Relaxed structures: I4/mcm Ta2Si(112) on F-43m CdSe(111)A

3 cells of Ta2Si(112) on 8 of CdSe(111)A, with [1-10] along [10-1]; the film is strained by −0.7% and −0.8% in the plane and +0.5% along its normal. The learned potential PET-MAD placed the film on the substrate, for up to three pairs of terminations. DFT then relaxed up to 6 Å on each side of the interface, with the rest of the substrate held and the rest of the film rigid, and the same atoms of each slab alone.

The interface (56 Cd, 56 Se, 36 Si and 72 Ta atoms), relaxed in r2SCAN+rVV10:
220
Lattice="8.6421 0 0 0 14.9686 0 0 0 50.4" pbc="T T F"
Cd 6.511 1.247 7
Cd 2.19 8.731 7
Se 6.486 6.238 7.813
Se 2.165 13.723 7.813
Se 4.425 2.437 8.023
Se 8.568 2.449 8.042
Se 2.168 6.333 8.021
Se 0.104 9.921 8.023
Se 4.247 9.933 8.042
Se 6.489 13.817 8.021
Cd 2.185 3.738 8.711
Cd 6.506 11.222 8.711
Cd 6.49 3.948 9.008
Cd 4.502 7.378 9.009
Cd 8.477 7.38 9.001
Cd 2.169 11.432 9.008
Cd 0.181 14.862 9.009
Cd 4.156 14.864 9.001
Se 2.161 3.742 11.427
Se 6.482 11.227 11.427
Se 6.481 3.747 11.628
Se 4.323 7.482 11.627
Se 8.639 7.481 11.623
Se 2.16 11.231 11.628
Se 0.002 14.966 11.627
Se 4.318 14.966 11.623
Cd 2.16 1.247 12.443
Cd 6.482 1.247 12.443
Cd 0 4.989 12.443
Cd 4.321 4.989 12.443
Cd 2.16 8.732 12.443
Cd 6.482 8.732 12.443
Cd 0 12.474 12.443
Cd 4.321 12.474 12.443
Se 2.16 1.247 15.089
Se 6.482 1.247 15.089
Se 0 4.989 15.089
Se 4.321 4.989 15.089
Se 2.16 8.732 15.089
Se 6.482 8.732 15.089
Se 0 12.474 15.089
Se 4.321 12.474 15.089
Cd 0 2.495 15.971
Cd 4.321 2.495 15.971
Cd 2.16 6.237 15.971
Cd 6.482 6.237 15.971
Cd 0 9.979 15.971
Cd 4.321 9.979 15.971
Cd 2.16 13.721 15.971
Cd 6.482 13.721 15.971
Se 0 2.495 18.617
Se 4.321 2.495 18.617
Se 2.16 6.237 18.617
Se 6.482 6.237 18.617
Se 0 9.979 18.617
Se 4.321 9.979 18.617
Se 2.16 13.721 18.617
Se 6.482 13.721 18.617
Cd 0 0 19.499
Cd 4.321 0 19.499
Cd 2.16 3.742 19.499
Cd 6.482 3.742 19.499
Cd 0 7.484 19.499
Cd 4.321 7.484 19.499
Cd 2.16 11.226 19.499
Cd 6.482 11.226 19.499
Se 0 0 22.145
Se 4.321 0 22.145
Se 2.16 3.742 22.145
Se 6.482 3.742 22.145
Se 0 7.484 22.145
Se 4.321 7.484 22.145
Se 2.16 11.226 22.145
Se 6.482 11.226 22.145
Cd 2.16 1.247 23.027
Cd 6.482 1.247 23.027
Cd 0 4.989 23.027
Cd 4.321 4.989 23.027
Cd 2.16 8.732 23.027
Cd 6.482 8.732 23.027
Cd 0 12.474 23.027
Cd 4.321 12.474 23.027
Se 8.367 5.203 25.558
Se 0.02 12.424 25.612
Se 2.092 1.306 25.718
Se 4.304 4.977 25.721
Se 2.269 8.642 25.677
Se 6.363 8.7 25.654
Se 4.332 12.607 25.702
Se 6.609 1.325 25.751
Cd 8.635 9.874 26.153
Cd 4.338 2.446 26.483
Cd 2.02 6.061 26.459
Cd 4.328 10.121 26.539
Cd 0.049 2.792 26.593
Cd 2.095 13.772 26.556
Cd 6.576 13.775 26.551
Cd 6.327 6.331 27.054
Se 0.878 4.32 28.698
Se 0.189 8.804 28.687
Se 4.409 0.921 29.119
Se 1.91 13.148 29.091
Se 6.911 13.127 29.073
Se 4.432 9.614 29.219
Se 4.418 5.105 29.368
Cd 7.306 6.306 29.641
Cd 6.936 10.583 29.748
Cd 1.937 10.605 29.776
Cd 2.856 2.867 30.106
Cd 5.926 2.881 30.174
Cd 4.421 12.835 30.199
Se 0.095 1.275 30.278
Ta 0.085 13.733 31.048
Ta 0.126 3.909 31.102
Ta 0.096 8.73 31.203
Ta 4.406 0.448 31.726
Ta 4.424 10.24 31.794
Ta 4.416 5.303 31.866
Si 6.524 8.946 32.397
Si 2.313 8.954 32.392
Si 2.304 13.975 32.359
Si 6.511 13.978 32.35
Ta 1.564 1.471 32.501
Ta 7.259 1.474 32.487
Si 2.258 4.025 32.467
Si 6.576 4.033 32.478
Ta 1.539 6.483 32.488
Ta 7.362 6.492 32.532
Ta 7.309 11.456 32.535
Ta 1.5 11.458 32.551
Ta 4.414 2.716 33.193
Ta 4.416 7.692 33.248
Ta 4.41 12.702 33.161
Ta 0.094 9.097 33.942
Ta 0.086 14.061 33.913
Ta 0.095 4.062 33.976
Si 2.241 12.78 34.645
Si 6.582 12.774 34.638
Ta 3.005 0.271 34.684
Ta 5.827 0.268 34.675
Si 2.243 2.767 34.663
Si 6.588 2.767 34.653
Ta 2.983 5.256 34.7
Ta 5.841 5.253 34.707
Si 2.231 7.771 34.66
Si 6.596 7.775 34.663
Ta 2.997 10.266 34.661
Ta 5.837 10.259 34.659
Ta 0.092 1.508 35.39
Ta 0.086 6.502 35.393
Ta 0.094 11.502 35.392
Ta 4.42 2.803 36.117
Ta 4.418 7.803 36.127
Ta 4.415 12.772 36.114
Si 2.266 1.535 36.881
Si 6.561 1.516 36.865
Ta 7.351 3.994 36.881
Ta 1.464 4.051 36.861
Si 2.266 6.524 36.881
Si 6.561 6.506 36.865
Ta 1.464 9.04 36.861
Ta 7.351 8.984 36.881
Si 2.266 11.514 36.881
Si 6.561 11.495 36.865
Ta 1.464 14.03 36.861
Ta 7.351 13.973 36.881
Ta 4.437 0.214 37.597
Ta 4.437 5.204 37.597
Ta 4.437 10.193 37.597
Ta 0.072 1.58 38.342
Ta 0.072 6.57 38.342
Ta 0.072 11.559 38.342
Si 2.239 0.304 39.042
Si 6.589 0.288 39.048
Ta 5.788 2.783 39.045
Si 2.239 5.294 39.042
Si 6.589 5.278 39.048
Ta 5.788 7.772 39.045
Si 2.239 10.283 39.042
Si 6.589 10.267 39.048
Ta 5.788 12.762 39.045
Ta 3.032 2.799 39.05
Ta 3.032 7.788 39.05
Ta 3.032 12.778 39.05
Ta 0.097 3.991 39.766
Ta 0.097 8.981 39.766
Ta 0.097 13.97 39.766
Ta 4.415 0.403 40.475
Ta 4.415 5.393 40.475
Ta 4.415 10.382 40.475
Ta 7.324 1.547 41.234
Ta 1.501 1.559 41.237
Si 2.284 4.039 41.202
Si 6.544 4.03 41.197
Ta 1.501 6.548 41.237
Ta 7.324 6.537 41.234
Si 2.284 9.028 41.202
Si 6.544 9.02 41.197
Ta 1.501 11.538 41.237
Ta 7.324 11.526 41.234
Si 2.284 14.018 41.202
Si 6.544 14.009 41.197
Ta 4.415 2.813 42.032
Ta 4.415 7.802 42.032
Ta 4.415 12.792 42.032
Ta 0.09 4.208 42.578
Ta 0.09 9.198 42.578
Ta 0.09 14.187 42.578
Ta 5.753 0.442 43.204
Ta 3.082 0.453 43.204
Ta 3.082 5.443 43.204
Ta 5.753 5.431 43.204
Ta 3.082 10.432 43.204
Ta 5.753 10.421 43.204
Si 6.623 2.942 43.477
Si 2.21 2.953 43.478
Si 2.21 7.942 43.478
Si 6.623 7.932 43.477
Si 2.21 12.932 43.478
Si 6.623 12.921 43.477

The strained slab of I4/mcm Ta2Si(112) alone (36 Si and 72 Ta atoms), relaxed in r2SCAN+rVV10:
108
Lattice="8.6421 0 0 0 14.9686 0 0 0 25.6" pbc="T T F"
Ta 0.099 4.249 6.677
Ta 0.099 9.238 6.677
Ta 0.099 14.228 6.677
Ta 4.418 0.453 7.521
Ta 4.418 5.442 7.521
Ta 4.418 10.432 7.521
Si 2.327 3.99 7.73
Si 6.507 3.983 7.719
Si 2.327 8.98 7.73
Si 6.507 8.973 7.719
Si 2.327 13.969 7.73
Si 6.507 13.962 7.719
Ta 1.509 1.499 7.895
Ta 7.33 1.492 7.891
Ta 1.509 6.488 7.895
Ta 7.33 6.481 7.892
Ta 1.509 11.478 7.895
Ta 7.33 11.471 7.891
Ta 4.417 2.812 8.656
Ta 4.417 7.801 8.656
Ta 4.417 12.791 8.656
Ta 0.095 4.125 9.335
Ta 0.095 9.115 9.335
Ta 0.095 14.104 9.335
Ta 2.997 0.284 10.083
Ta 5.843 0.279 10.078
Si 2.223 2.798 10.065
Si 6.613 2.792 10.056
Ta 2.997 5.274 10.083
Ta 5.843 5.268 10.078
Si 2.223 7.787 10.065
Si 6.613 7.781 10.056
Ta 2.997 10.263 10.083
Ta 5.843 10.258 10.078
Si 2.223 12.777 10.065
Si 6.613 12.771 10.056
Ta 0.098 1.526 10.805
Ta 0.098 6.516 10.805
Ta 0.098 11.505 10.805
Ta 4.423 2.84 11.529
Ta 4.423 7.83 11.529
Ta 4.423 12.819 11.529
Si 2.27 1.569 12.288
Si 6.565 1.551 12.273
Ta 7.355 4.029 12.288
Ta 1.468 4.085 12.268
Si 6.565 6.54 12.273
Si 2.27 6.559 12.288
Ta 7.355 9.018 12.288
Ta 1.468 9.075 12.268
Si 2.27 11.548 12.288
Si 6.565 11.53 12.273
Ta 7.355 14.008 12.288
Ta 1.468 14.064 12.268
Ta 4.441 0.249 13.004
Ta 4.441 5.238 13.004
Ta 4.441 10.228 13.004
Ta 0.076 1.615 13.749
Ta 0.076 6.604 13.749
Ta 0.076 11.594 13.749
Si 2.243 0.339 14.45
Si 2.243 5.328 14.45
Si 2.243 10.318 14.45
Si 6.593 0.323 14.456
Ta 3.036 2.833 14.457
Ta 5.792 2.818 14.452
Si 6.593 5.313 14.456
Ta 3.036 7.823 14.457
Ta 5.792 7.807 14.452
Si 6.593 10.302 14.456
Ta 3.036 12.812 14.457
Ta 5.792 12.797 14.452
Ta 0.101 4.026 15.173
Ta 0.101 9.015 15.173
Ta 0.101 14.005 15.173
Ta 4.42 0.438 15.882
Ta 4.42 5.428 15.882
Ta 4.42 10.417 15.882
Ta 1.505 1.594 16.644
Ta 7.329 1.582 16.641
Si 2.288 4.073 16.609
Si 6.549 4.065 16.604
Ta 1.505 6.583 16.644
Ta 7.329 6.571 16.641
Si 2.288 9.063 16.609
Si 6.549 9.054 16.604
Ta 1.505 11.573 16.644
Ta 7.329 11.561 16.641
Si 6.549 14.044 16.604
Si 2.288 14.053 16.609
Ta 4.419 2.848 17.439
Ta 4.419 7.837 17.439
Ta 4.419 12.827 17.439
Ta 0.095 4.243 17.985
Ta 0.095 9.233 17.985
Ta 0.095 14.222 17.985
Ta 3.087 0.488 18.612
Ta 5.757 0.477 18.611
Ta 3.087 5.477 18.612
Ta 5.757 5.466 18.611
Ta 3.087 10.467 18.612
Ta 5.757 10.456 18.611
Si 2.214 2.988 18.885
Si 6.628 2.977 18.884
Si 2.214 7.977 18.885
Si 6.628 7.966 18.884
Si 2.214 12.967 18.885
Si 6.628 12.956 18.884

The interface (56 Cd, 56 Se, 36 Si and 72 Ta atoms), relaxed in r2SCAN+rVV10:
220
Lattice="8.6421 0 0 0 14.9686 0 0 0 50.4" pbc="T T F"
Cd 6.511 1.247 7.178
Cd 2.19 8.731 7.178
Se 6.486 6.238 7.99
Se 2.165 13.723 7.99
Se 4.425 2.437 8.201
Se 8.568 2.449 8.22
Se 2.168 6.333 8.199
Se 0.104 9.921 8.201
Se 4.247 9.933 8.22
Se 6.489 13.817 8.199
Cd 2.185 3.738 8.889
Cd 6.506 11.222 8.889
Cd 6.49 3.948 9.186
Cd 4.502 7.378 9.187
Cd 8.477 7.38 9.179
Cd 2.169 11.432 9.186
Cd 0.181 14.862 9.187
Cd 4.156 14.864 9.179
Se 2.161 3.742 11.605
Se 6.482 11.227 11.605
Se 6.481 3.747 11.805
Se 4.323 7.482 11.804
Se 8.639 7.481 11.8
Se 2.16 11.231 11.805
Se 0.002 14.966 11.804
Se 4.318 14.966 11.8
Cd 2.16 1.247 12.62
Cd 6.482 1.247 12.62
Cd 0 4.989 12.62
Cd 4.321 4.989 12.62
Cd 2.16 8.732 12.62
Cd 6.482 8.732 12.62
Cd 0 12.474 12.62
Cd 4.321 12.474 12.62
Se 2.16 1.247 15.267
Se 6.482 1.247 15.267
Se 0 4.989 15.267
Se 4.321 4.989 15.267
Se 2.16 8.732 15.267
Se 6.482 8.732 15.267
Se 0 12.474 15.267
Se 4.321 12.474 15.267
Cd 0 2.495 16.149
Cd 4.321 2.495 16.149
Cd 2.16 6.237 16.149
Cd 6.482 6.237 16.149
Cd 0 9.979 16.149
Cd 4.321 9.979 16.149
Cd 2.16 13.721 16.149
Cd 6.482 13.721 16.149
Se 0 2.495 18.795
Se 4.321 2.495 18.795
Se 2.16 6.237 18.795
Se 6.482 6.237 18.795
Se 0 9.979 18.795
Se 4.321 9.979 18.795
Se 2.16 13.721 18.795
Se 6.482 13.721 18.795
Cd 0 0 19.677
Cd 4.321 0 19.677
Cd 2.16 3.742 19.677
Cd 6.482 3.742 19.677
Cd 0 7.484 19.677
Cd 4.321 7.484 19.677
Cd 2.16 11.226 19.677
Cd 6.482 11.226 19.677
Se 0 0 22.323
Se 4.321 0 22.323
Se 2.16 3.742 22.323
Se 6.482 3.742 22.323
Se 0 7.484 22.323
Se 4.321 7.484 22.323
Se 2.16 11.226 22.323
Se 6.482 11.226 22.323
Cd 2.16 1.247 23.205
Cd 6.482 1.247 23.205
Cd 0 4.989 23.205
Cd 4.321 4.989 23.205
Cd 2.16 8.732 23.205
Cd 6.482 8.732 23.205
Cd 0 12.474 23.205
Cd 4.321 12.474 23.205
Se 2.036 1.504 25.829
Se 0.115 12.484 25.779
Se 4.329 12.623 25.809
Se 6.654 1.259 25.866
Se 4.358 4.969 25.87
Se 8.398 4.972 25.865
Se 2.282 8.663 25.854
Se 6.363 8.829 25.923
Cd 2.059 6.101 26.447
Cd 0.065 9.954 26.435
Cd 4.383 2.397 26.547
Cd 2.145 13.962 26.553
Cd 6.587 13.739 26.718
Cd 6.379 6.362 26.9
Cd 4.251 10.223 26.859
Cd 8.628 2.615 27.249
Se 1.744 4.791 28.852
Se 6.785 12.251 28.919
Se 0.083 9.438 29.036
Se 2.683 13.944 29.094
Se 4.83 1.798 29.162
Se 8.393 0.95 29.514
Se 3.565 10.462 29.514
Se 5.999 6.483 29.722
Cd 0.685 12.314 29.835
Cd 2.328 2.334 29.87
Cd 0.806 7.148 29.932
Cd 6.11 9.311 30.117
Cd 5.868 14.22 30.269
Cd 6.121 3.684 30.412
Ta 1.708 9.896 31.275
Ta 1.553 14.925 31.276
Ta 1.777 4.931 31.396
Si 8.283 3.705 31.949
Si 3.705 13.65 31.926
Ta 7.467 1.186 32.028
Si 3.858 3.684 32.012
Ta 4.524 6.139 31.982
Si 3.796 8.614 32.022
Ta 4.515 11.119 31.972
Ta 4.6 1.19 32.052
Ta 7.395 6.156 32.1
Si 8.2 8.698 32.055
Ta 7.366 11.166 32.116
Si 8.16 13.655 32.06
Ta 1.667 7.382 32.747
Ta 1.724 2.392 32.784
Ta 1.633 12.321 32.757
Ta 5.956 13.718 33.349
Ta 6.036 3.723 33.417
Ta 5.999 8.747 33.367
Si 3.88 2.46 34.22
Si 8.168 2.454 34.193
Ta 3.107 4.94 34.222
Ta 0.278 4.951 34.235
Si 3.855 7.452 34.188
Si 8.15 7.466 34.217
Ta 3.093 9.939 34.224
Ta 0.274 9.957 34.249
Si 3.841 12.435 34.16
Si 8.121 12.46 34.227
Ta 0.285 14.932 34.235
Ta 3.102 14.925 34.213
Ta 6.011 1.142 34.913
Ta 6.006 6.161 34.89
Ta 5.994 11.13 34.904
Ta 1.687 2.45 35.691
Ta 1.679 7.441 35.683
Ta 1.675 12.429 35.671
Si 3.844 1.195 36.392
Si 8.165 1.198 36.404
Ta 4.595 3.693 36.412
Ta 7.421 3.69 36.391
Si 3.847 6.186 36.394
Si 8.155 6.188 36.405
Ta 4.58 8.689 36.399
Ta 7.407 8.688 36.395
Si 3.838 11.182 36.39
Si 8.153 11.182 36.41
Ta 4.578 13.674 36.381
Ta 7.402 13.679 36.406
Ta 1.702 4.868 37.132
Ta 1.702 9.857 37.132
Ta 1.702 14.847 37.132
Ta 5.978 1.244 37.877
Ta 5.978 6.234 37.877
Ta 5.978 11.223 37.877
Ta 3.042 2.447 38.573
Ta 0.308 2.464 38.577
Si 3.842 4.942 38.59
Si 8.157 4.957 38.582
Ta 3.042 7.437 38.573
Ta 0.308 7.453 38.577
Si 3.842 9.931 38.59
Si 8.157 9.946 38.582
Ta 0.308 12.443 38.577
Ta 3.042 12.426 38.573
Si 3.842 14.921 38.59
Si 8.157 14.936 38.582
Ta 6.003 3.659 39.269
Ta 6.003 8.648 39.269
Ta 6.003 13.638 39.269
Ta 1.679 0.058 40.05
Ta 1.679 5.047 40.05
Ta 1.679 10.037 40.05
Si 3.821 3.691 40.737
Si 8.178 3.697 40.741
Si 3.821 8.681 40.737
Si 8.178 8.687 40.741
Si 3.821 13.67 40.737
Si 8.178 13.676 40.741
Ta 4.589 1.23 40.767
Ta 7.408 1.236 40.765
Ta 4.589 6.22 40.767
Ta 7.408 6.226 40.765
Ta 4.589 11.209 40.767
Ta 7.408 11.215 40.765
Ta 1.678 2.453 41.594
Ta 1.678 7.442 41.594
Ta 1.678 12.432 41.594
Ta 5.998 3.766 42.17
Ta 5.998 8.755 42.17
Ta 5.998 13.745 42.17
Ta 0.278 0.13 42.769
Ta 3.086 0.123 42.77
Ta 0.278 5.119 42.769
Ta 3.086 5.113 42.77
Ta 0.278 10.109 42.769
Ta 3.086 10.102 42.77
Si 3.805 2.583 43.158
Si 8.191 2.586 43.155
Si 3.805 7.572 43.158
Si 8.191 7.576 43.155
Si 3.805 12.562 43.158
Si 8.191 12.565 43.155
Ta 5.997 1.237 43.3
Ta 5.997 6.227 43.3
Ta 5.997 11.216 43.3

The strained slab of I4/mcm Ta2Si(112) alone (36 Si and 72 Ta atoms), relaxed in r2SCAN+rVV10:
108
Lattice="8.6421 0 0 0 14.9686 0 0 0 25.6" pbc="T T F"
Ta 1.672 0.038 7.022
Ta 1.673 5.028 7.022
Ta 1.673 10.017 7.022
Si 3.862 3.679 7.103
Si 8.126 3.683 7.107
Si 3.862 8.67 7.103
Si 8.126 8.671 7.107
Si 3.862 13.659 7.103
Si 8.126 13.661 7.107
Ta 4.597 1.139 7.482
Ta 7.395 1.142 7.482
Ta 4.594 6.128 7.479
Ta 7.392 6.131 7.484
Ta 4.595 11.118 7.48
Ta 7.394 11.12 7.483
Ta 1.672 2.507 8.05
Ta 1.673 7.497 8.05
Ta 1.672 12.487 8.05
Ta 5.994 3.762 8.65
Ta 5.994 8.751 8.65
Ta 5.993 13.741 8.65
Si 3.849 2.513 9.515
Si 8.138 2.512 9.516
Ta 0.246 4.981 9.499
Ta 3.102 4.983 9.493
Si 3.85 7.502 9.514
Si 8.138 7.502 9.517
Ta 0.246 9.971 9.499
Ta 3.102 9.972 9.493
Si 3.849 12.492 9.515
Si 8.138 12.491 9.517
Ta 0.245 14.96 9.499
Ta 3.102 14.962 9.493
Ta 5.995 1.184 10.223
Ta 5.995 6.173 10.223
Ta 5.995 11.163 10.223
Ta 1.67 2.51 10.989
Ta 1.671 7.5 10.989
Ta 1.67 12.489 10.989
Si 3.829 1.249 11.695
Si 8.157 1.244 11.707
Ta 7.399 3.745 11.708
Ta 4.586 3.75 11.71
Si 3.829 6.239 11.695
Si 8.157 6.234 11.707
Ta 4.586 8.74 11.71
Ta 7.399 8.734 11.708
Si 3.829 11.228 11.695
Si 8.157 11.223 11.707
Ta 4.586 13.729 11.71
Ta 7.399 13.724 11.708
Ta 1.695 4.92 12.435
Ta 1.695 9.909 12.435
Ta 1.695 14.899 12.435
Ta 5.971 1.296 13.179
Ta 5.971 6.286 13.179
Ta 5.971 11.275 13.179
Si 3.835 0.004 13.893
Si 8.15 0.019 13.885
Ta 0.301 2.516 13.88
Ta 3.035 2.499 13.876
Si 3.835 4.994 13.893
Si 8.15 5.009 13.885
Ta 0.301 7.505 13.88
Ta 3.035 7.489 13.876
Si 3.835 9.983 13.893
Si 8.15 9.998 13.885
Ta 0.301 12.495 13.88
Ta 3.035 12.478 13.876
Ta 5.996 3.711 14.572
Ta 5.996 8.7 14.572
Ta 5.996 13.69 14.572
Ta 1.672 0.11 15.353
Ta 1.672 5.099 15.353
Ta 1.672 10.089 15.353
Si 3.814 3.743 16.04
Si 8.17 3.749 16.044
Si 3.814 8.733 16.04
Si 8.17 8.739 16.044
Si 3.814 13.722 16.04
Si 8.17 13.728 16.044
Ta 4.582 1.282 16.07
Ta 7.4 1.288 16.068
Ta 4.582 6.272 16.07
Ta 7.4 6.278 16.068
Ta 4.582 11.261 16.07
Ta 7.4 11.268 16.068
Ta 1.671 2.505 16.897
Ta 1.671 7.494 16.897
Ta 1.671 12.484 16.897
Ta 5.991 3.818 17.473
Ta 5.991 8.807 17.473
Ta 5.991 13.797 17.473
Ta 0.271 0.182 18.072
Ta 3.079 0.175 18.073
Ta 0.271 5.171 18.072
Ta 3.079 5.165 18.073
Ta 0.271 10.161 18.072
Ta 3.079 10.154 18.073
Si 3.798 2.635 18.461
Si 8.184 2.638 18.457
Si 3.798 7.624 18.461
Si 8.184 7.628 18.457
Si 3.798 12.614 18.461
Si 8.184 12.617 18.457
Ta 5.989 1.289 18.602
Ta 5.989 6.279 18.602
Ta 5.989 11.268 18.602

The interface (56 Cd, 56 Se, 36 Si and 72 Ta atoms), relaxed in r2SCAN+rVV10:
220
Lattice="8.6421 0 0 0 14.9686 0 0 0 50.4" pbc="T T F"
Se 4.333 2.441 7.009
Se 2.122 6.269 7.013
Se 6.547 6.274 7.014
Se 0.011 9.925 7.009
Se 2.226 13.759 7.014
Se 6.443 13.754 7.013
Cd 4.337 0.007 8.082
Cd 2.609 3.998 8.108
Cd 6.061 3.998 8.101
Cd 4.332 6.992 8.101
Cd 0.016 7.491 8.082
Cd 1.74 11.482 8.101
Cd 6.93 11.482 8.108
Cd 0.011 14.476 8.101
Se 0.007 0.017 10.692
Se 4.327 0.004 10.738
Se 2.156 3.742 10.696
Se 6.495 3.741 10.694
Se 0.006 7.488 10.738
Se 4.328 7.502 10.692
Se 2.174 11.225 10.694
Se 6.477 11.226 10.696
Cd 2.181 1.246 11.585
Cd 6.474 1.244 11.584
Cd 0.003 5.009 11.585
Cd 4.327 4.996 11.599
Cd 2.153 8.728 11.584
Cd 6.502 8.73 11.585
Cd 0.006 12.48 11.599
Cd 4.324 12.493 11.585
Se 2.16 1.247 14.234
Se 6.482 1.247 14.234
Se 0 4.989 14.234
Se 4.321 4.989 14.234
Se 2.16 8.732 14.234
Se 6.482 8.732 14.234
Se 0 12.474 14.234
Se 4.321 12.474 14.234
Cd 0 2.495 15.116
Cd 4.321 2.495 15.116
Cd 2.16 6.237 15.116
Cd 6.482 6.237 15.116
Cd 0 9.979 15.116
Cd 4.321 9.979 15.116
Cd 2.16 13.721 15.116
Cd 6.482 13.721 15.116
Se 0 2.495 17.762
Se 4.321 2.495 17.762
Se 2.16 6.237 17.762
Se 6.482 6.237 17.762
Se 0 9.979 17.762
Se 4.321 9.979 17.762
Se 2.16 13.721 17.762
Se 6.482 13.721 17.762
Cd 0 0 18.644
Cd 4.321 0 18.644
Cd 2.16 3.742 18.644
Cd 6.482 3.742 18.644
Cd 0 7.484 18.644
Cd 4.321 7.484 18.644
Cd 2.16 11.226 18.644
Cd 6.482 11.226 18.644
Se 0 0 21.29
Se 4.321 0 21.29
Se 2.16 3.742 21.29
Se 6.482 3.742 21.29
Se 0 7.484 21.29
Se 4.321 7.484 21.29
Se 2.16 11.226 21.29
Se 6.482 11.226 21.29
Cd 2.16 1.247 22.172
Cd 6.482 1.247 22.172
Cd 0 4.989 22.172
Cd 4.321 4.989 22.172
Cd 2.16 8.732 22.172
Cd 6.482 8.732 22.172
Cd 0 12.474 22.172
Cd 4.321 12.474 22.172
Se 2.16 1.247 24.818
Se 6.482 1.247 24.818
Se 0 4.989 24.818
Se 4.321 4.989 24.818
Se 2.16 8.732 24.818
Se 6.482 8.732 24.818
Se 0 12.474 24.818
Se 4.321 12.474 24.818
Cd 4.326 2.492 25.636
Cd 2.163 6.187 25.607
Cd 6.45 6.222 25.601
Cd 6.453 13.746 25.551
Cd 0.015 9.939 25.743
Cd 4.294 9.928 25.696
Cd 0.007 2.51 25.843
Cd 2.174 13.709 25.937
Cd 6.922 11.694 27.789
Se 3.087 6.705 27.983
Cd 0.529 7.145 27.995
Se 6.685 6.508 28.128
Se 6.176 14.322 28.095
Se 4.614 10.463 28.214
Se 0.519 2.919 28.486
Se 0.384 9.792 28.558
Se 1.88 13.834 28.708
Se 4.862 2.633 29.143
Cd 7.883 0.777 29.567
Cd 5.075 8.296 29.641
Cd 2.524 11.258 29.709
Cd 3.598 5.078 30.062
Cd 4.251 14.578 30.113
Cd 6.427 4.786 30.177
Se 7.147 11.981 30.42
Se 0.702 5.916 30.462
Ta 0.646 3.137 31.005
Ta 0.739 8.725 31.076
Ta 0.713 13.484 31.13
Ta 5.028 2.089 31.642
Ta 4.998 11.949 31.906
Ta 5.042 6.909 32.116
Si 2.845 3.284 32.318
Si 2.939 8.323 32.313
Si 7.139 8.34 32.268
Ta 7.983 0.82 32.449
Si 7.19 3.284 32.418
Si 2.875 13.283 32.417
Si 7.122 13.387 32.44
Ta 2.145 0.808 32.45
Ta 2.193 5.86 32.535
Ta 7.871 5.859 32.54
Ta 2.16 10.788 32.509
Ta 7.973 10.799 32.543
Ta 5.006 14.619 33.117
Ta 5.015 4.468 33.178
Ta 5.033 9.603 33.215
Ta 0.717 3.251 33.936
Ta 0.707 8.222 33.899
Ta 0.674 13.184 33.923
Ta 3.594 2.039 34.639
Ta 6.463 12.048 34.648
Si 2.839 14.508 34.632
Si 7.198 14.53 34.631
Ta 6.434 2.046 34.665
Si 2.861 4.527 34.658
Si 7.195 4.527 34.655
Ta 3.62 7.052 34.702
Ta 6.445 7.058 34.69
Si 2.849 9.518 34.654
Si 7.216 9.516 34.654
Ta 3.621 12.041 34.67
Ta 0.706 0.817 35.369
Ta 0.706 5.805 35.382
Ta 0.715 10.788 35.398
Ta 5.032 4.509 36.117
Ta 5.032 9.51 36.11
Ta 5.027 14.493 36.089
Ta 2.078 3.266 36.85
Ta 2.078 8.255 36.85
Ta 2.078 13.245 36.85
Si 2.88 0.792 36.869
Si 7.175 0.81 36.854
Ta 7.965 3.322 36.869
Si 2.88 5.782 36.869
Si 7.175 5.8 36.854
Ta 7.965 8.311 36.869
Si 2.88 10.771 36.869
Si 7.175 10.789 36.854
Ta 7.965 13.301 36.869
Ta 5.051 2.112 37.586
Ta 5.051 7.102 37.586
Ta 5.051 12.091 37.586
Ta 0.686 0.746 38.33
Ta 0.686 5.736 38.33
Ta 0.686 10.725 38.33
Si 2.853 2.022 39.031
Si 7.203 2.038 39.037
Ta 3.646 4.517 39.039
Ta 6.402 4.533 39.034
Si 2.853 7.012 39.031
Si 7.203 7.028 39.037
Ta 3.646 9.507 39.039
Ta 6.402 9.523 39.034
Si 2.853 12.001 39.031
Si 7.203 12.017 39.037
Ta 3.646 14.496 39.039
Ta 6.402 14.512 39.034
Ta 0.711 3.325 39.754
Ta 0.711 8.314 39.754
Ta 0.711 13.304 39.754
Ta 5.029 1.923 40.463
Ta 5.029 6.913 40.463
Ta 5.029 11.902 40.463
Ta 2.115 0.768 41.225
Ta 7.938 0.779 41.223
Si 2.898 3.277 41.191
Si 7.158 3.286 41.185
Ta 2.115 5.757 41.225
Ta 7.938 5.769 41.223
Si 2.898 8.267 41.191
Si 7.158 8.276 41.185
Ta 2.115 10.747 41.225
Ta 7.938 10.759 41.223
Si 2.898 13.256 41.191
Si 7.158 13.265 41.185
Ta 5.029 4.503 42.02
Ta 5.029 9.493 42.02
Ta 5.029 14.482 42.02
Ta 0.705 3.108 42.567
Ta 0.705 8.097 42.567
Ta 0.705 13.087 42.567
Ta 3.696 1.873 43.193
Ta 6.367 1.885 43.193
Ta 3.696 6.863 43.193
Ta 6.367 6.874 43.193
Ta 3.696 11.853 43.193
Ta 6.367 11.864 43.193
Si 2.824 4.363 43.466
Si 7.237 4.374 43.465
Si 2.824 9.353 43.466
Si 7.237 9.364 43.465
Si 2.824 14.342 43.466
Si 7.237 14.353 43.465
